Relaxed structures from a DFT study of interstitial N at the coincidence interface of NiAl(110) with two sheets of graphene

They can include metastable forms and reference structures, such as a clean host or a free molecule. Learned potentials proposed many of the starting structures, and made any amorphous part.

A periodic cell (Al64NNi64), relaxed in r2SCAN+rVV10:
129
Lattice="11.4287 0 0 0 11.4287 0 0 0 11.4287" pbc="T T T"
Ni 5.723 0.007 0.004
Ni 8.553 0.007 0.002
Ni 0.003 2.86 0.004
Ni 2.844 2.86 0.004
Ni 5.703 2.859 0.004
Ni 8.573 2.861 0.004
Ni 2.867 5.738 0.004
Ni 5.723 5.713 0.006
Ni 8.553 5.713 0.004
Ni 11.409 5.738 0.005
Ni 2.884 8.575 0.004
Ni 5.736 8.575 0.004
Ni 8.54 8.574 0.005
Ni 11.391 8.574 0.004
Ni 2.866 11.411 0.003
Ni 11.408 11.411 0.004
Al 1.423 1.413 1.414
Al 4.275 1.423 1.422
Al 7.138 1.44 1.437
Al 10 1.423 1.423
Al 1.424 4.306 1.415
Al 4.275 4.297 1.423
Al 7.138 4.28 1.437
Al 10 4.297 1.423
Al 4.305 7.146 1.433
Al 7.138 7.132 1.448
Al 9.971 7.145 1.433
Al 1.424 7.166 1.413
Al 1.423 9.983 1.413
Al 4.305 10.004 1.433
Al 7.138 10.018 1.446
Al 9.971 10.003 1.433
Ni 0.018 2.86 2.821
Ni 2.829 2.859 2.82
Ni 5.686 2.86 2.825
Ni 8.589 2.86 2.825
Ni 0.009 5.747 2.831
Ni 2.84 5.747 2.832
Ni 2.867 8.575 2.84
Ni 11.409 8.574 2.841
Ni 0.008 11.402 2.831
Ni 2.838 11.402 2.83
Ni 5.715 0.033 2.891
Ni 8.562 0.034 2.891
Ni 5.713 5.687 2.891
Ni 8.561 5.686 2.892
Ni 5.723 8.576 2.865
Ni 8.553 8.575 2.865
Al 4.209 1.39 4.247
Al 10.065 1.391 4.25
Al 4.21 4.328 4.249
Al 10.066 4.33 4.248
Al 1.423 1.41 4.269
Al 7.139 1.462 4.321
Al 1.424 4.309 4.268
Al 7.137 4.258 4.321
Al 7.138 7.141 4.298
Al 1.423 7.164 4.272
Al 4.276 7.156 4.281
Al 10 7.155 4.281
Al 1.423 9.985 4.272
Al 4.275 9.994 4.281
Al 7.138 10.008 4.299
Al 10 9.993 4.282
Ni 0.058 2.86 5.719
Ni 2.789 2.86 5.718
Ni 5.29 2.857 5.718
N 7.138 2.86 5.718
Ni 8.985 2.864 5.718
Ni 0.018 5.758 5.718
Ni 2.829 5.758 5.718
Ni 5.686 5.754 5.717
Ni 8.59 5.751 5.719
Ni 0.003 8.574 5.718
Ni 2.844 8.575 5.718
Ni 5.703 8.575 5.719
Ni 8.572 8.574 5.718
Ni 0.018 11.391 5.719
Ni 2.829 11.391 5.719
Ni 5.686 11.398 5.718
Ni 8.59 11.395 5.72
Al 7.139 1.462 7.116
Al 7.137 4.258 7.116
Al 7.138 7.141 7.138
Al 7.137 10.008 7.139
Al 1.423 1.411 7.168
Al 4.209 1.39 7.189
Al 10.065 1.392 7.188
Al 1.424 4.31 7.168
Al 4.211 4.329 7.187
Al 10.066 4.33 7.189
Al 1.424 7.164 7.165
Al 4.276 7.156 7.155
Al 10.001 7.155 7.155
Al 1.423 9.985 7.165
Al 4.276 9.994 7.156
Al 10 9.993 7.155
Ni 5.715 0.034 8.545
Ni 8.562 0.033 8.546
Ni 5.713 5.687 8.545
Ni 8.561 5.687 8.545
Ni 0.018 2.861 8.616
Ni 2.829 2.861 8.616
Ni 5.687 2.86 8.612
Ni 8.589 2.86 8.612
Ni 0.009 5.747 8.606
Ni 2.839 5.747 8.605
Ni 2.867 8.575 8.596
Ni 5.723 8.574 8.571
Ni 8.553 8.573 8.571
Ni 11.408 8.573 8.596
Ni 0.007 11.402 8.605
Ni 2.838 11.402 8.606
Al 1.423 1.414 10.022
Al 4.275 1.423 10.014
Al 7.138 1.441 10
Al 10 1.423 10.014
Al 1.424 4.307 10.022
Al 4.276 4.297 10.014
Al 7.138 4.281 10
Al 10 4.298 10.014
Al 4.305 7.145 10.004
Al 7.138 7.131 9.99
Al 9.971 7.145 10.004
Al 1.424 7.166 10.024
Al 1.423 9.983 10.024
Al 4.305 10.004 10.003
Al 7.138 10.017 9.989
Al 9.971 10.003 10.003

A periodic cell (Al64NNi64), relaxed in r2SCAN+rVV10:
129
Lattice="11.4287 0 0 0 11.4287 0 0 0 11.4287" pbc="T T T"
Ni 5.722 2.839 0.012
Ni 8.555 2.839 0.012
Ni 5.723 5.724 0.014
Ni 8.556 5.724 0.012
Ni 2.867 8.578 0.013
Ni 11.41 8.579 0.014
Ni 2.867 11.411 0.013
Ni 11.409 11.413 0.012
Ni 2.885 2.822 0.079
Ni 11.393 2.821 0.079
Ni 2.885 5.741 0.079
Ni 11.392 5.742 0.079
Al 4.309 1.396 1.442
Al 7.138 1.406 1.425
Al 9.967 1.397 1.442
Al 7.139 4.282 1.431
Al 4.31 7.166 1.442
Al 7.139 7.157 1.426
Al 9.968 7.166 1.442
Al 1.424 9.996 1.43
Al 4.3 9.995 1.426
Al 7.139 9.996 1.41
Al 9.977 9.996 1.426
Al 1.424 1.399 1.451
Al 1.424 4.282 1.52
Al 4.307 4.282 1.452
Al 9.971 4.281 1.452
Al 1.425 7.163 1.452
Ni 2.885 2.821 2.86
Ni 5.732 2.839 2.861
Ni 8.545 2.839 2.861
Ni 11.393 2.821 2.861
Ni 2.885 5.742 2.861
Ni 5.733 5.723 2.862
Ni 8.546 5.724 2.861
Ni 11.392 5.741 2.862
Ni 2.867 8.589 2.861
Ni 5.73 8.588 2.861
Ni 8.547 8.587 2.862
Ni 11.411 8.589 2.861
Ni 2.866 11.402 2.861
Ni 5.73 11.405 2.861
Ni 8.548 11.404 2.861
Ni 11.41 11.402 2.861
Al 1.425 4.281 4.203
Al 1.424 1.399 4.271
Al 4.309 1.396 4.28
Al 7.138 1.406 4.296
Al 9.968 1.396 4.28
Al 4.307 4.281 4.271
Al 7.139 4.281 4.292
Al 9.97 4.281 4.271
Al 1.425 7.164 4.271
Al 4.31 7.166 4.281
Al 7.139 7.157 4.297
Al 9.968 7.167 4.281
Al 1.425 9.996 4.292
Al 4.3 9.996 4.297
Al 7.139 9.996 4.312
Al 9.977 9.996 4.296
Ni 2.885 2.821 5.643
Ni 11.392 2.821 5.643
Ni 2.885 5.742 5.643
Ni 11.392 5.741 5.644
Ni 5.722 2.839 5.711
Ni 8.554 2.838 5.709
Ni 5.723 5.723 5.71
Ni 8.556 5.724 5.711
Ni 2.868 8.579 5.71
Ni 5.715 8.571 5.747
Ni 8.563 8.572 5.747
Ni 11.411 8.58 5.709
Ni 2.867 11.412 5.709
Ni 5.715 11.42 5.747
Ni 8.563 11.42 5.746
Ni 11.41 11.413 5.71
Al 1.425 4.281 6.791
Al 1.423 1.406 7.099
Al 4.299 4.281 7.1
Al 7.139 4.281 7.143
Al 9.978 4.281 7.099
Al 1.425 7.157 7.099
Al 1.425 9.996 7.142
Al 4.27 1.435 7.151
Al 7.139 1.433 7.162
Al 10.007 1.436 7.152
Al 4.27 7.127 7.152
Al 7.139 7.13 7.161
Al 10.008 7.127 7.152
Al 4.273 9.996 7.161
Al 7.139 9.996 7.167
Al 10.005 9.996 7.161
Ni 0.016 0.01 8.575
Ni 2.833 0.011 8.575
Ni 5.699 0.005 8.576
Ni 8.577 0.007 8.575
Ni 0.01 2.869 8.575
Ni 2.835 2.865 8.575
Ni 5.695 2.873 8.576
Ni 8.583 2.873 8.576
N 1.425 4.281 8.575
Ni 0.014 5.698 8.575
Ni 2.84 5.693 8.576
Ni 5.694 5.69 8.575
Ni 8.582 5.689 8.575
Ni 0.016 8.552 8.576
Ni 2.833 8.553 8.576
Ni 5.7 8.556 8.576
Ni 8.578 8.557 8.575
Al 4.27 1.436 9.999
Al 7.139 1.433 9.99
Al 10.007 1.435 9.999
Al 7.138 4.282 10.008
Al 4.27 7.127 9.999
Al 7.139 7.13 9.989
Al 10.008 7.128 10
Al 1.424 9.996 10.009
Al 4.273 9.996 9.99
Al 7.139 9.996 9.984
Al 10.004 9.995 9.99
Al 1.424 1.405 10.052
Al 4.3 4.281 10.052
Al 9.979 4.282 10.051
Al 1.426 7.157 10.052
Al 1.424 4.281 10.36
Ni 5.714 8.571 11.405
Ni 8.562 8.571 11.404
Ni 5.714 11.42 11.404
Ni 8.562 11.42 11.404

A periodic cell (Al64NNi64), relaxed in r2SCAN+rVV10:
129
Lattice="11.4287 0 0 0 11.4287 0 0 0 11.4287" pbc="T T T"
Ni 2.875 2.875 0.007
Ni 5.73 2.85 0.009
Ni 8.56 2.85 0.007
Ni 11.416 2.875 0.007
Ni 2.892 5.712 0.006
Ni 5.743 5.712 0.006
Ni 8.547 5.711 0.007
Ni 11.398 5.711 0.007
Ni 2.874 8.548 0.006
Ni 11.416 8.548 0.006
Ni 5.73 8.573 0.007
Ni 8.56 8.573 0.005
Ni 0.011 11.426 0.007
Ni 2.851 11.426 0.006
Ni 5.71 11.425 0.007
Ni 8.58 11.427 0.007
Al 1.431 1.444 1.418
Al 4.283 1.434 1.425
Al 7.145 1.417 1.44
Al 10.008 1.435 1.426
Al 1.431 4.303 1.415
Al 4.312 4.283 1.436
Al 9.978 4.282 1.436
Al 1.43 7.12 1.415
Al 4.312 7.141 1.435
Al 9.978 7.141 1.435
Al 7.145 7.155 1.449
Al 1.431 9.979 1.417
Al 4.283 9.989 1.425
Al 7.145 10.006 1.44
Al 10.007 9.989 1.425
Al 7.145 4.269 1.45
Ni 0.016 2.884 2.833
Ni 2.847 2.885 2.834
Ni 2.875 5.713 2.843
Ni 11.416 5.712 2.843
Ni 0.015 8.54 2.834
Ni 2.845 8.539 2.833
Ni 0.026 11.425 2.823
Ni 2.837 11.425 2.823
Ni 5.694 11.426 2.828
Ni 8.596 11.426 2.828
Ni 5.721 2.824 2.893
Ni 8.569 2.823 2.894
Ni 5.73 5.713 2.868
Ni 8.56 5.712 2.868
Ni 5.722 8.599 2.894
Ni 8.57 8.599 2.894
Al 4.217 9.956 4.25
Al 1.431 1.447 4.271
Al 7.144 1.395 4.323
Al 4.218 1.465 4.252
Al 10.074 1.467 4.25
Al 1.431 4.301 4.274
Al 4.283 4.293 4.284
Al 7.146 4.278 4.3
Al 10.007 4.293 4.284
Al 1.431 7.122 4.275
Al 4.282 7.131 4.284
Al 7.145 7.145 4.301
Al 10.007 7.13 4.284
Al 1.431 9.976 4.271
Al 7.146 10.028 4.324
Al 10.072 9.957 4.252
Ni 8.993 0.001 5.72
Ni 0.025 2.895 5.721
Ni 2.837 2.895 5.72
Ni 5.693 2.891 5.72
Ni 8.597 2.888 5.721
Ni 0.01 5.712 5.721
Ni 2.852 5.712 5.721
Ni 5.711 5.712 5.721
Ni 8.58 5.711 5.721
Ni 0.025 8.528 5.722
Ni 2.836 8.528 5.721
Ni 5.693 8.535 5.72
Ni 8.597 8.533 5.722
Ni 0.065 11.426 5.721
Ni 2.796 11.426 5.72
Ni 5.298 11.422 5.72
N 7.145 11.426 5.721
Al 7.144 1.396 7.119
Al 7.145 4.278 7.141
Al 7.145 7.145 7.142
Al 7.146 10.028 7.119
Al 1.431 1.447 7.17
Al 4.218 1.466 7.189
Al 10.073 1.467 7.192
Al 1.431 4.301 7.167
Al 4.283 4.293 7.158
Al 10.008 4.292 7.158
Al 1.431 7.122 7.168
Al 4.283 7.131 7.158
Al 10.007 7.13 7.158
Al 1.431 9.977 7.171
Al 4.217 9.957 7.191
Al 10.072 9.958 7.19
Ni 5.721 2.824 8.548
Ni 8.568 2.824 8.548
Ni 5.722 8.6 8.548
Ni 8.57 8.599 8.549
Ni 0.016 2.884 8.609
Ni 2.847 2.884 8.608
Ni 2.874 5.712 8.599
Ni 5.73 5.711 8.574
Ni 8.56 5.711 8.574
Ni 11.415 5.711 8.599
Ni 0.015 8.539 8.607
Ni 2.845 8.539 8.608
Ni 0.025 11.427 8.619
Ni 2.836 11.426 8.619
Ni 5.694 11.426 8.615
Ni 8.596 11.426 8.615
Al 1.431 1.444 10.025
Al 4.283 1.434 10.017
Al 7.145 1.418 10.003
Al 10.008 1.435 10.017
Al 1.431 4.303 10.027
Al 4.312 4.283 10.006
Al 7.145 4.269 9.993
Al 9.978 4.282 10.006
Al 1.43 7.12 10.026
Al 4.312 7.141 10.006
Al 9.978 7.14 10.006
Al 7.145 7.154 9.992
Al 1.43 9.98 10.024
Al 4.283 9.989 10.016
Al 7.145 10.006 10.002
Al 10.008 9.989 10.017

A periodic cell (Al64NNi64), relaxed in r2SCAN+rVV10:
129
Lattice="11.4287 0 0 0 11.4287 0 0 0 11.4287" pbc="T T T"
Ni 5.711 2.872 0.025
Ni 5.71 5.729 0.021
Ni 5.709 8.562 0.023
Ni 5.711 11.415 0.024
Al 1.426 1.43 1.433
Al 4.277 1.43 1.433
Al 7.144 1.429 1.433
Al 9.995 1.429 1.433
Al 1.405 4.262 1.433
Al 4.233 4.267 1.433
Al 7.188 4.267 1.433
Al 10.014 4.262 1.433
Al 1.337 7.143 1.433
Al 3.925 7.143 1.434
N 5.71 7.144 1.431
Al 7.495 7.145 1.433
Al 10.083 7.144 1.433
Al 1.406 10.026 1.433
Al 4.233 10.021 1.433
Al 7.188 10.02 1.434
Al 10.015 10.025 1.433
Ni 5.71 2.873 2.841
Ni 5.712 5.727 2.841
Ni 5.71 8.559 2.845
Ni 5.71 11.415 2.841
Ni 2.845 0.013 2.877
Ni 8.577 0.012 2.876
Ni 11.426 0.022 2.876
Ni 2.844 2.846 2.877
Ni 8.577 2.845 2.876
Ni 11.424 2.836 2.875
Ni 2.779 5.683 2.895
Ni 8.641 5.684 2.894
Ni 11.423 5.684 2.894
Ni 2.78 8.604 2.895
Ni 8.642 8.604 2.895
Ni 11.425 8.604 2.894
Al 1.431 1.43 4.309
Al 4.296 1.43 4.282
Al 7.125 1.429 4.282
Al 9.99 1.429 4.309
Al 1.415 4.259 4.318
Al 4.287 4.298 4.279
Al 7.134 4.298 4.279
Al 10.005 4.259 4.319
Al 1.406 7.143 4.316
Al 4.235 7.143 4.307
Al 7.186 7.144 4.308
Al 10.015 7.144 4.316
Al 1.416 10.028 4.319
Al 4.287 9.99 4.279
Al 7.134 9.99 4.279
Al 10.005 10.028 4.319
Ni 2.882 0.005 5.724
Ni 8.539 0.005 5.723
Ni 11.425 0.021 5.738
Ni 11.424 2.838 5.739
Ni 2.882 2.854 5.724
Ni 5.711 2.868 5.708
Ni 8.539 2.854 5.723
Ni 2.846 5.702 5.731
Ni 5.711 5.736 5.705
Ni 8.575 5.701 5.73
Ni 11.424 5.701 5.741
Ni 2.846 8.585 5.731
Ni 5.71 8.552 5.704
Ni 8.576 8.586 5.732
Ni 11.425 8.586 5.741
Ni 5.711 11.418 5.709
Al 1.447 1.43 7.147
Al 4.301 1.43 7.147
Al 7.119 1.429 7.147
Al 9.974 1.429 7.147
Al 1.431 4.268 7.147
Al 4.296 4.295 7.148
Al 7.125 4.295 7.147
Al 9.989 4.269 7.147
Al 1.426 7.143 7.147
Al 4.279 7.143 7.148
Al 7.142 7.144 7.147
Al 9.994 7.144 7.147
Al 1.431 10.019 7.148
Al 4.296 9.992 7.148
Al 7.125 9.992 7.148
Al 9.99 10.019 7.147
Ni 2.882 0.005 8.572
Ni 8.539 0.005 8.571
Ni 11.425 0.02 8.556
Ni 11.424 2.838 8.556
Ni 2.881 2.854 8.572
Ni 5.71 2.869 8.586
Ni 8.539 2.854 8.571
Ni 2.844 5.701 8.563
Ni 5.711 5.735 8.592
Ni 8.575 5.702 8.563
Ni 11.424 5.702 8.553
Ni 2.845 8.586 8.564
Ni 5.71 8.552 8.591
Ni 8.575 8.586 8.563
Ni 11.425 8.586 8.553
Ni 5.71 11.419 8.586
Al 1.43 1.43 9.986
Al 4.296 1.43 10.013
Al 7.125 1.429 10.013
Al 9.99 1.429 9.986
Al 1.415 4.259 9.976
Al 4.287 4.298 10.016
Al 7.133 4.298 10.016
Al 10.005 4.259 9.976
Al 1.405 7.144 9.979
Al 4.235 7.144 9.987
Al 7.186 7.145 9.987
Al 10.015 7.144 9.979
Al 1.415 10.029 9.976
Al 4.286 9.99 10.016
Al 7.134 9.99 10.016
Al 10.006 10.029 9.976
Ni 2.843 0.014 11.419
Ni 8.577 0.013 11.418
Ni 11.425 0.023 11.42
Ni 2.844 2.846 11.418
Ni 8.576 2.846 11.418
Ni 11.424 2.837 11.419
Ni 2.778 5.684 11.4
Ni 8.641 5.685 11.401
Ni 11.424 5.683 11.401
Ni 2.779 8.603 11.4
Ni 8.643 8.604 11.4
Ni 11.426 8.604 11.401

A periodic cell (Al54C80NNi54), relaxed in r2SCAN+rVV10 with the first 58 atoms held:
189
Lattice="8.5725 0 0 0 12.1234 0 -4.1205 0 20.717" pbc="T T T"
C -2.242 1.199 15.523
C -0.816 1.199 15.523
C 2.044 1.199 15.521
C 3.47 1.199 15.521
C -2.959 2.412 15.52
C -0.099 2.412 15.523
C 1.327 2.412 15.523
C 4.187 2.412 15.52
C -2.242 3.624 15.518
C -0.817 3.624 15.521
C 2.045 3.624 15.52
C 3.47 3.624 15.517
C -2.959 4.836 15.518
C -0.098 4.836 15.52
C 1.327 4.836 15.518
C 4.188 4.836 15.517
C -2.242 6.049 15.521
C -0.816 6.049 15.519
C 2.044 6.049 15.517
C 3.47 6.049 15.518
C -2.959 7.262 15.518
C -0.098 7.261 15.52
C 1.327 7.261 15.518
C 4.188 7.262 15.517
C -2.242 8.473 15.518
C -0.817 8.473 15.521
C 2.045 8.473 15.52
C 3.47 8.473 15.517
C -2.959 9.685 15.52
C -0.099 9.686 15.523
C 1.327 9.686 15.523
C 4.187 9.686 15.52
C -2.242 10.898 15.523
C -0.816 10.898 15.523
C 2.044 10.899 15.521
C 3.47 10.899 15.521
C -2.96 12.11 15.522
C -0.098 12.11 15.523
C 1.327 12.11 15.521
C 4.188 12.11 15.52
Al -2.02 2.006 19.077
Al 0.838 2.009 19.075
Al 3.696 2.007 19.075
Al -2.019 6.049 19.073
Al 0.839 6.049 19.079
Al 3.695 6.049 19.073
Al -2.02 10.091 19.077
Al 0.838 10.088 19.075
Al 3.696 10.09 19.075
Ni -3.449 4.03 19.255
Ni -0.593 4.028 19.253
Ni 2.267 4.027 19.254
Ni -3.449 8.068 19.255
Ni -0.593 8.07 19.253
Ni 2.267 8.07 19.254
Ni -3.45 12.11 19.255
Ni -0.588 12.11 19.254
Ni 2.263 12.11 19.255
Al 2.101 4.026 0.449
Al 4.956 4.029 0.449
Al 2.101 8.072 0.449
Al 4.956 8.068 0.449
Al 7.818 8.068 0.45
Ni 0.67 2.005 0.474
Ni 3.532 2.006 0.474
Ni 6.387 2.012 0.474
Al 7.818 4.029 0.45
Ni 0.676 6.049 0.475
Ni 3.525 6.049 0.476
Ni 6.388 6.049 0.473
Ni 0.67 10.092 0.474
Ni 3.531 10.092 0.474
Ni 6.387 10.085 0.474
Al 2.101 12.11 0.452
Al 4.962 12.11 0.456
Al 7.811 12.11 0.454
Al 2.101 2.004 2.479
Al 4.962 2.009 2.484
Al 7.812 2.009 2.484
Ni 0.679 4.028 2.466
Ni 3.522 4.027 2.466
Ni 6.387 4.035 2.46
Al 2.101 6.049 2.491
Al 4.945 6.049 2.481
Al 7.829 6.049 2.481
Ni 0.679 8.07 2.466
Ni 3.522 8.07 2.466
Ni 6.387 8.063 2.46
Al 2.101 10.094 2.479
Al 4.961 10.089 2.484
Al 7.812 10.089 2.484
Ni 0.666 12.11 2.474
Ni 3.535 12.11 2.475
Ni 6.387 12.11 2.482
Ni 0.676 2.001 4.501
Ni 3.524 2.002 4.501
Ni 6.387 2.005 4.519
Al -0.748 4.025 4.488
Al 2.101 4.025 4.514
Al 4.95 4.024 4.487
Ni 0.697 6.049 4.543
Ni 3.505 6.049 4.542
Ni 6.387 6.049 4.461
Al -0.748 8.073 4.487
Al 2.101 8.072 4.514
Al 4.95 8.073 4.488
Ni 0.677 10.096 4.501
Ni 3.525 10.096 4.501
Ni 6.387 10.093 4.519
Al -0.757 12.11 4.511
Al 2.101 12.11 4.495
Al 4.958 12.111 4.512
Al -0.745 1.997 6.529
Al 2.101 2.016 6.514
Al 4.947 1.997 6.528
Ni 0.674 4.033 6.53
Ni 3.528 4.032 6.528
Ni 6.387 4.001 6.47
Al -0.794 6.049 6.461
Al 4.996 6.048 6.46
Ni 0.674 8.065 6.529
Ni 3.528 8.065 6.53
Ni 6.387 8.097 6.47
Al -0.745 10.1 6.528
Al 2.101 10.081 6.514
Al 4.947 10.101 6.529
Ni 0.693 12.11 6.528
Ni 3.508 12.111 6.529
Ni 6.387 12.11 6.536
Al 2.101 6.049 6.633
Ni 3.493 2.042 8.45
Ni 6.387 1.955 8.437
Ni 6.387 6.049 8.409
Ni 3.492 10.055 8.45
Ni 6.388 10.143 8.437
Ni 0.71 2.042 8.45
Ni 0.306 6.048 8.502
Ni 3.897 6.051 8.502
Ni 0.71 10.055 8.45
Al -0.826 3.955 8.624
Al 5.026 3.956 8.623
Al 2.103 4.103 8.64
Al 2.1 7.994 8.641
Al -0.825 8.142 8.622
Al 5.028 8.143 8.623
Al -0.718 12.111 8.629
Al 4.92 12.11 8.63
Al 2.101 12.111 8.662
N 2.101 6.048 8.905
C -1.544 0.035 12.191
C 1.317 0.035 12.188
C 2.742 0.035 12.188
C 5.604 0.035 12.191
C -0.825 1.247 12.19
C 0.599 1.247 12.188
C 3.461 1.247 12.188
C 4.885 1.247 12.19
C -1.545 2.459 12.185
C 1.318 2.459 12.183
C 2.742 2.459 12.183
C 5.604 2.459 12.186
C -0.826 3.671 12.176
C 0.599 3.671 12.173
C 3.461 3.671 12.174
C 4.886 3.671 12.176
C -1.544 4.884 12.174
C 1.317 4.884 12.164
C 2.742 4.884 12.163
C 5.604 4.884 12.174
C -0.825 6.096 12.172
C 0.598 6.096 12.163
C 3.462 6.096 12.164
C 4.885 6.096 12.171
C -1.544 7.308 12.173
C 1.317 7.309 12.162
C 2.742 7.309 12.162
C 5.604 7.308 12.173
C -0.826 8.521 12.175
C 0.599 8.521 12.172
C 3.461 8.522 12.172
C 4.886 8.521 12.175
C -1.545 9.734 12.184
C 1.318 9.734 12.181
C 2.742 9.734 12.182
C 5.604 9.734 12.185
C -0.825 10.945 12.189
C 0.599 10.945 12.187
C 3.461 10.945 12.188
C 4.885 10.945 12.189

A periodic cell (Al54C80NNi54), relaxed in r2SCAN+rVV10 with the first 58 atoms held:
189
Lattice="8.5725 0 0 0 12.1234 0 -4.1205 0 20.717" pbc="T T T"
C -2.242 1.199 15.523
C -0.816 1.199 15.523
C 2.044 1.199 15.521
C 3.47 1.199 15.521
C -2.959 2.412 15.52
C -0.099 2.412 15.523
C 1.327 2.412 15.523
C 4.187 2.412 15.52
C -2.242 3.624 15.518
C -0.817 3.624 15.521
C 2.045 3.624 15.52
C 3.47 3.624 15.517
C -2.959 4.836 15.518
C -0.098 4.836 15.52
C 1.327 4.836 15.518
C 4.188 4.836 15.517
C -2.242 6.049 15.521
C -0.816 6.049 15.519
C 2.044 6.049 15.517
C 3.47 6.049 15.518
C -2.959 7.262 15.518
C -0.098 7.261 15.52
C 1.327 7.261 15.518
C 4.188 7.262 15.517
C -2.242 8.473 15.518
C -0.817 8.473 15.521
C 2.045 8.473 15.52
C 3.47 8.473 15.517
C -2.959 9.685 15.52
C -0.099 9.686 15.523
C 1.327 9.686 15.523
C 4.187 9.686 15.52
C -2.242 10.898 15.523
C -0.816 10.898 15.523
C 2.044 10.899 15.521
C 3.47 10.899 15.521
C -2.96 12.11 15.522
C -0.098 12.11 15.523
C 1.327 12.11 15.521
C 4.188 12.11 15.52
Al -2.02 2.006 19.077
Al 0.838 2.009 19.075
Al 3.696 2.007 19.075
Al -2.019 6.049 19.073
Al 0.839 6.049 19.079
Al 3.695 6.049 19.073
Al -2.02 10.091 19.077
Al 0.838 10.088 19.075
Al 3.696 10.09 19.075
Ni -3.449 4.03 19.255
Ni -0.593 4.028 19.253
Ni 2.267 4.027 19.254
Ni -3.449 8.068 19.255
Ni -0.593 8.07 19.253
Ni 2.267 8.07 19.254
Ni -3.45 12.11 19.255
Ni -0.588 12.11 19.254
Ni 2.263 12.11 19.255
Al 4.959 4.028 0.449
Al 7.815 4.03 0.449
Al 2.099 12.111 0.45
Al 7.814 12.108 0.449
Ni 0.667 2.008 0.476
Ni 3.529 2.008 0.473
Ni 6.39 2.008 0.476
Al 2.098 4.027 0.45
Ni 3.528 6.045 0.474
Ni 0.673 6.051 0.474
Ni 6.385 6.051 0.474
Al 2.104 8.07 0.455
Al 4.954 8.069 0.454
Al 7.815 8.069 0.453
Ni 0.673 10.088 0.474
Ni 3.529 10.094 0.474
Ni 6.385 10.088 0.474
Al 4.96 12.112 0.452
Al 2.086 2.008 2.482
Al 4.971 2.008 2.482
Al 7.815 2.008 2.492
Ni 0.664 4.029 2.467
Ni 3.528 4.022 2.461
Ni 6.393 4.029 2.467
Al 2.103 6.048 2.484
Al 4.954 6.048 2.484
Al 7.815 6.053 2.48
Ni 0.677 8.07 2.475
Ni 3.529 8.07 2.482
Ni 6.38 8.07 2.475
Al 2.103 10.091 2.484
Al 4.954 10.091 2.484
Al 7.815 10.086 2.48
Ni 0.664 12.11 2.466
Ni 3.528 12.117 2.461
Ni 6.393 12.11 2.467
Ni 0.646 2.008 4.544
Ni 3.528 2.008 4.463
Ni 6.41 2.008 4.544
Al -0.758 4.031 4.515
Al 2.091 4.032 4.489
Al 4.966 4.032 4.488
Ni 0.667 6.056 4.502
Ni 3.528 6.052 4.519
Ni 6.391 6.056 4.5
Al -0.758 8.07 4.495
Al 2.1 8.07 4.512
Al 4.957 8.069 4.511
Ni 0.666 10.084 4.501
Ni 3.528 10.088 4.519
Ni 6.39 10.084 4.502
Al -0.758 12.108 4.515
Al 2.091 12.108 4.488
Al 4.965 12.108 4.489
Al 2.136 2.008 6.463
Al 4.919 2.008 6.463
Ni 0.667 4.024 6.532
Ni 6.388 4.024 6.531
Ni 3.528 4.056 6.47
Al -0.758 6.041 6.514
Al 2.088 6.06 6.53
Al 4.968 6.06 6.528
Ni 0.65 8.07 6.528
Ni 3.528 8.07 6.537
Ni 6.406 8.07 6.528
Al -0.758 10.099 6.515
Al 2.088 10.08 6.528
Al 4.967 10.08 6.529
Ni 0.668 12.116 6.531
Ni 3.527 12.084 6.47
Ni 6.388 12.115 6.531
Al -0.758 2.008 6.634
Ni 3.527 2.008 8.413
Ni 6.422 6.014 8.448
Ni 3.531 6.105 8.439
Ni 3.525 10.037 8.438
Ni 6.421 10.125 8.449
Ni 1.035 2.012 8.506
Ni 6.019 2.009 8.505
Ni 0.63 6.014 8.451
Ni 0.636 10.127 8.451
Al -0.759 0.061 8.642
Al -0.76 3.953 8.647
Al 2.169 4.104 8.62
Al 4.888 4.101 8.623
Al 2.058 8.068 8.628
Al 4.997 8.072 8.632
Al 2.167 12.04 8.625
Al 4.888 12.038 8.621
Al -0.758 8.071 8.66
N -0.759 2.006 8.914
C -0.792 1.198 12.169
C 0.633 1.198 12.168
C 3.495 1.198 12.172
C 4.918 1.198 12.172
C -1.511 2.41 12.167
C 1.352 2.41 12.165
C 2.776 2.41 12.169
C 5.638 2.41 12.17
C -0.792 3.623 12.163
C 0.633 3.622 12.162
C 3.494 3.622 12.171
C 4.919 3.623 12.17
C -1.511 4.836 12.173
C 1.351 4.835 12.17
C 2.776 4.835 12.172
C 5.637 4.836 12.177
C -0.792 6.047 12.182
C 0.632 6.047 12.177
C 3.495 6.047 12.179
C 4.918 6.047 12.183
C -1.511 7.259 12.187
C 1.351 7.259 12.183
C 2.776 7.259 12.182
C 5.637 7.259 12.187
C -0.792 8.472 12.187
C 0.633 8.472 12.187
C 3.494 8.472 12.186
C 4.919 8.472 12.185
C -1.511 9.684 12.188
C 1.351 9.684 12.187
C 2.775 9.684 12.186
C 5.638 9.685 12.187
C -0.792 10.896 12.184
C 0.632 10.896 12.182
C 3.494 10.896 12.182
C 4.918 10.896 12.184
C -1.51 12.108 12.174
C 1.351 12.108 12.174
C 2.776 12.109 12.174
C 5.637 12.109 12.176
